Crystal record: YIn2Bi2As (P-6m2)

YIn2Bi2As was built from ScIn2P2As (P-6m2; itself a randomly generated crystal) by replacing P by Bi, then replacing Sc by Y.

Structure relaxed by PBE+D3(BJ) in the program VASP.

Computing times, on virtual CPUs of a shared server
Method | k-points | Work | Runs | Total CPU time
PBE+D3(BJ) (VASP) | 9×9×3 | 5 cells of 6 atoms, relaxed | 45 | 1.8 h
This crystal was computed as one of a series. A total includes any relaxation, mostly from another method's geometry, and further runs for band edges, spin states, other properties or references, whose cells and meshes can differ.

A machine-learned potential finds that this structure, once disturbed, distorts and gains at least 58 meV per atom. The density of states is a broadened average over interpolated bands, and can be 20% or more from the value at the Fermi level itself.

{"space_group": "P-6m2 (No. 187)", "abc_angstrom": [4.791, 4.791, 11.078], "angles": [90, 90, 120], "sites": [["Bi", "2i", 0.6667, 0.3333, 0.1702], ["Y", "1f", 0.6667, 0.3333, 0.5], ["As", "1b", 0, 0, 0.5], ["In", "2g", 0, 0, 0.256]]}

Property | PBE+D3(BJ)
Formation energy (eV/atom) | −0.207
Volume per atom (Å³) | 36.71
Density of states at E_F (states/eV per atom) | 0.07

It has no band gap in PBE+D3(BJ).